Relaxed surfaces of YAl12 (P63/m)

Miller indices refer to the conventional cell with roughly a = 10.5 Å, c = 4.7 Å. A slab's termination, or an adsorbate's site, needn't be the most stable one. Unless it was free, the lattice is the bulk crystal's, which may come from another functional.

A (0001) slab (48 Al and 4 Y atoms), relaxed in RPBE with the first 26 atoms held:
52
Lattice="10.8177 0 0 -5.4089 9.3684 0 0 0 22.3118" pbc="T T F"
Al 6.267 0.018 9.987
Al 3.148 0.996 9.987
Al 0.367 1.6 9.987
Al 8.381 2.228 9.987
Y 5.409 3.123 9.987
Al 2.291 3.932 9.987
Al -0.534 4.236 9.987
Al 7.669 5.418 9.987
Al 4.698 6.144 9.987
Al 2.007 6.787 9.987
Al -1.473 7.713 9.987
Al -4.206 8.251 9.987
Al 3.84 8.886 9.987
Al 1.569 0.483 12.325
Al 9.615 1.117 12.325
Al 6.882 1.655 12.325
Al 3.402 2.581 12.325
Al 0.711 3.224 12.325
Al -2.26 3.95 12.325
Al 5.943 5.132 12.325
Al 3.118 5.436 12.325
Y 0 6.246 12.325
Al -2.972 7.14 12.325
Al 5.042 7.768 12.325
Al 2.261 8.372 12.325
Al -0.858 9.351 12.325
Al 1.565 0.475 7.586
Al 9.623 1.118 7.586
Al 6.9 1.766 7.59
Al 3.489 2.51 7.59
Al 0.786 3.22 7.611
Al 5.838 5.092 7.59
Al -3.013 7.078 7.611
Al 5.038 7.775 7.586
Al 2.227 8.439 7.611
Al -2.262 3.972 7.67
Al 3.1 5.424 7.67
Al -0.838 9.341 7.67
Y 0 6.246 7.794
Y 5.409 3.123 14.518
Al 6.247 0.027 14.641
Al 2.309 3.945 14.641
Al 7.671 5.396 14.641
Al 3.182 0.929 14.7
Al 0.371 1.593 14.726
Al 8.422 2.291 14.7
Al -0.429 4.276 14.722
Al 4.623 6.148 14.7
Al 1.92 6.858 14.722
Al -1.491 7.602 14.722
Al -4.214 8.251 14.726
Al 3.844 8.893 14.726

A (0001) slab with N added as an adsorbate (48 Al, 1 N and 4 Y atoms), relaxed in RPBE with the first 26 atoms held:
53
Lattice="10.8177 0 0 -5.4089 9.3684 0 0 0 22.3118" pbc="T T F"
Al 1.565 0.475 6.336
Al 9.623 1.118 6.336
Al 6.9 1.766 6.34
Al 3.489 2.51 6.34
Al 5.838 5.092 6.34
Al 5.038 7.775 6.336
Al 0.786 3.22 6.361
Al -2.262 3.972 6.42
Al 3.1 5.424 6.42
Al -3.013 7.078 6.361
Al 2.227 8.439 6.361
Al -0.838 9.341 6.42
Y 0 6.246 6.544
Al 6.267 0.018 8.737
Al 3.148 0.996 8.737
Al 0.367 1.6 8.737
Al 8.381 2.228 8.737
Y 5.409 3.123 8.737
Al 2.291 3.932 8.737
Al -0.534 4.236 8.737
Al 7.669 5.418 8.737
Al 4.698 6.144 8.737
Al 2.007 6.787 8.737
Al -1.473 7.713 8.737
Al -4.206 8.251 8.737
Al 3.84 8.886 8.737
Al 6.973 1.671 11.005
Al 3.37 2.494 11.005
Al 5.884 5.203 11.005
Y 0 6.246 10.971
Al 1.556 0.437 11.14
Al 9.661 1.129 11.14
Al 0.718 3.207 11.089
Al -2.24 3.976 11.104
Al 3.085 5.441 11.104
Al -2.99 7.143 11.089
Al 5.01 7.803 11.14
Al 2.273 8.386 11.089
Al -0.845 9.32 11.104
Y 5.409 3.123 13.124
Al 6.494 0.261 13.39
Al 2.388 3.614 13.39
Al 7.345 5.493 13.39
Al 3.301 0.792 13.493
Al 8.481 2.463 13.493
Al -0.341 4.388 13.467
Al 4.444 6.114 13.493
Al 1.779 6.879 13.467
Al -1.438 7.47 13.467
Al 0.366 1.576 13.556
N 0 6.246 13.573
Al -4.227 8.263 13.556
Al 3.861 8.898 13.556

A (0001) slab with N added as an adsorbate (48 Al, 1 N and 4 Y atoms), relaxed in RPBE with the first 26 atoms held:
53
Lattice="10.8177 0 0 -5.4089 9.3684 0 0 0 22.3118" pbc="T T F"
Al 1.565 0.475 6.336
Al 9.623 1.118 6.336
Al 6.9 1.766 6.34
Al 3.489 2.51 6.34
Al 5.838 5.092 6.34
Al 5.038 7.775 6.336
Al 0.786 3.22 6.361
Al -2.262 3.972 6.42
Al 3.1 5.424 6.42
Al -3.013 7.078 6.361
Al 2.227 8.439 6.361
Al -0.838 9.341 6.42
Y 0 6.246 6.544
Al 6.267 0.018 8.737
Al 3.148 0.996 8.737
Al 0.367 1.6 8.737
Al 8.381 2.228 8.737
Y 5.409 3.123 8.737
Al 2.291 3.932 8.737
Al -0.534 4.236 8.737
Al 7.669 5.418 8.737
Al 4.698 6.144 8.737
Al 2.007 6.787 8.737
Al -1.473 7.713 8.737
Al -4.206 8.251 8.737
Al 3.84 8.886 8.737
Al 6.932 1.563 11.02
Al 3.405 2.624 11.038
Al 8.475 3.848 10.993
Al 5.954 5.264 10.981
Al 3.138 5.539 11.044
Al -2.999 7.291 11.023
Al 1.584 0.577 11.133
Al 9.659 1.129 11.145
Y -0.075 6.213 11.113
Al 5.051 7.848 11.11
Al 2.278 8.356 11.061
Al -0.88 9.356 11.079
Al 0.702 3.233 11.161
Y 5.576 3.214 13.133
Al -2.991 5.502 13.23
Al 6.419 0.14 13.402
Al 2.467 4.072 13.403
Al 4.878 6.224 13.425
Al 3.288 1.092 13.495
Al 8.574 2.376 13.457
Al 2.145 6.948 13.46
Al -4.022 8.354 13.479
Al 4.026 8.961 13.531
Al 0.488 1.661 13.63
N -1.157 5.964 13.56
Al -1.196 7.831 13.575
Al -0.231 4.348 13.665

A (0001) slab with N added as an adsorbate (48 Al, 1 N and 4 Y atoms), relaxed in RPBE with the first 26 atoms held:
53
Lattice="10.8177 0 0 -5.4089 9.3684 0 0 0 22.3118" pbc="T T F"
Al 1.565 0.475 6.336
Al 9.623 1.118 6.336
Al 6.9 1.766 6.34
Al 3.489 2.51 6.34
Al 5.838 5.092 6.34
Al 5.038 7.775 6.336
Al 0.786 3.22 6.361
Al -2.262 3.972 6.42
Al 3.1 5.424 6.42
Al -3.013 7.078 6.361
Al 2.227 8.439 6.361
Al -0.838 9.341 6.42
Y 0 6.246 6.544
Al 6.267 0.018 8.737
Al 3.148 0.996 8.737
Al 0.367 1.6 8.737
Al 8.381 2.228 8.737
Y 5.409 3.123 8.737
Al 2.291 3.932 8.737
Al -0.534 4.236 8.737
Al 7.669 5.418 8.737
Al 4.698 6.144 8.737
Al 2.007 6.787 8.737
Al -1.473 7.713 8.737
Al -4.206 8.251 8.737
Al 3.84 8.886 8.737
Y 0.024 6.168 10.886
Al 6.86 1.663 11.026
Al 3.429 2.49 11.038
Al 5.993 5.233 11.005
Al 3.181 5.407 10.999
Al 9.609 1.113 11.081
Al 0.746 3.205 11.071
Al -2.209 3.917 11.056
Al -2.905 7.197 11.099
Al 5.049 7.826 11.071
Al 2.178 8.365 11.078
Al -0.893 9.235 11.079
Al 1.596 0.493 11.384
Y 5.423 3.271 13.198
Al 2.329 4.095 13.323
Al -3.094 5.442 13.343
Al 6.261 0.223 13.421
Al 4.501 6.238 13.44
Al 3.689 8.892 13.411
N 1.595 0.54 13.473
Al 3.468 0.936 13.548
Al 0.257 1.871 13.492
Al 8.391 2.386 13.475
Al -0.397 4.535 13.51
Al 1.673 6.918 13.465
Al -1.188 7.501 13.486
Al -4.176 8.045 13.52

A (0001) slab (48 Al and 4 Y atoms), relaxed in RPBE with the first 26 atoms held:
52
Lattice="10.8177 0 0 -5.4089 9.3684 0 0 0 22.3118" pbc="T T F"
Al 1.565 0.475 6.336
Al 9.623 1.118 6.336
Al 6.9 1.766 6.34
Al 3.489 2.51 6.34
Al 5.838 5.092 6.34
Al 5.038 7.775 6.336
Al 0.786 3.22 6.361
Al -2.262 3.972 6.42
Al 3.1 5.424 6.42
Al -3.013 7.078 6.361
Al 2.227 8.439 6.361
Al -0.838 9.341 6.42
Y 0 6.246 6.544
Al 6.267 0.018 8.737
Al 3.148 0.996 8.737
Al 0.367 1.6 8.737
Al 8.381 2.228 8.737
Y 5.409 3.123 8.737
Al 2.291 3.932 8.737
Al -0.534 4.236 8.737
Al 7.669 5.418 8.737
Al 4.698 6.144 8.737
Al 2.007 6.787 8.737
Al -1.473 7.713 8.737
Al -4.206 8.251 8.737
Al 3.84 8.886 8.737
Al 6.937 1.634 11.021
Al 3.355 2.544 11.021
Al 5.934 5.191 11.021
Y 0 6.246 10.981
Al 1.551 0.476 11.114
Al 9.63 1.105 11.114
Al 0.692 3.217 11.096
Al -2.228 3.929 11.071
Al 3.121 5.474 11.071
Al -2.969 7.161 11.096
Al 5.046 7.787 11.114
Al 2.277 8.359 11.096
Al -0.892 9.334 11.071
Y 5.409 3.123 13.162
Al 6.268 0.063 13.372
Al 2.33 3.909 13.372
Al 7.629 5.397 13.372
Al 3.201 0.905 13.454
Al 0.365 1.607 13.511
Al 8.434 2.319 13.454
Al -0.406 4.359 13.486
Al 4.592 6.144 13.454
Al 1.836 6.838 13.486
Al -1.431 7.54 13.486
Al -4.2 8.249 13.511
Al 3.835 8.881 13.511
